Sr2TiIrO6 (C2/m)

This crystal was derived from Sr2HfIrO6 (C2/m; itself a constructed crystal) by replacing Hf by Ti.

How was it computed?
The DFT code relaxed the cell in r2SCAN, with the DFT code's soft PAW datasets, plane waves to 500 eV, Gaussian smearing of 0.1 eV. A copy was also relaxed with the hybrid HSE06 and PBEsol.

Computing times, on virtual CPUs of a shared AMD EPYC server
Method | k-points | One run
r2SCAN | 7×7×7 | 89 s on 1 CPU
PBEsol | 7×7×7 | 54 s on 1 CPU
r2SCAN+D3(BJ) | 7×7×7 | 46 s on 1 CPU
HSE06 | 7×7×7 | 60 s on 6 CPUs
One run is the wall time to compute the 10-atom cell from scratch, at fixed geometry with those k-points, plus any analysis of its bands, orbitals and charges, which differs between methods.

r2SCAN: This metal's shear constants change too much with the k-mesh or smearing to give. HSE06 tends to make a metal's bands too wide and its moments too large, so a GGA is often nearer to measurement. The density of states is a broadened average over interpolated bands, and can be 20% or more from the value at the Fermi level itself.

Where are the atoms?
The crystal is monoclinic (C2/m). Its primitive cell in extended XYZ format, in Å:
10
Lattice="4.8012 -2.7692 0.0132 4.8012 2.7692 0.0132 -3.2281 0 4.5231" pbc="T T T"
O 1.668 0 0.996
O 4.706 0 3.553
O 4.095 -1.398 1.197
O 2.279 1.398 3.352
O 2.279 -1.398 3.352
O 4.095 1.398 1.197
Sr -0.02 0 3.397
Sr 6.394 0 1.153
Ti 0 0 0
Ir 3.187 0 2.275

What does the calculation predict?
Property | Method and value
Formation energy (eV/atom) | r2SCAN gives −2.658, HSE06 gives −2.446, PBEsol gives −2.506
Volume per atom (Å³) | r2SCAN gives 12.05, HSE06 gives 11.93, PBEsol gives 11.87
Bulk modulus (GPa) | r2SCAN gives 194, PBEsol gives 193
Density of states at E_F (states/eV per atom) | r2SCAN gives 0.44, HSE06 gives 0.36, PBEsol gives 0.43
Highest phonon at Γ (cm⁻¹) | PBEsol gives 810

It has no band gap in r2SCAN, and the states at the Fermi level are mainly Ir d and O p. It has none in HSE06 either.

What is known of its stability?
At 0 K, the machine-learned potential MACE-MPA-0 finds it unstable, with imaginary vibration in a supercell of 80 atoms (down to 35i cm⁻¹).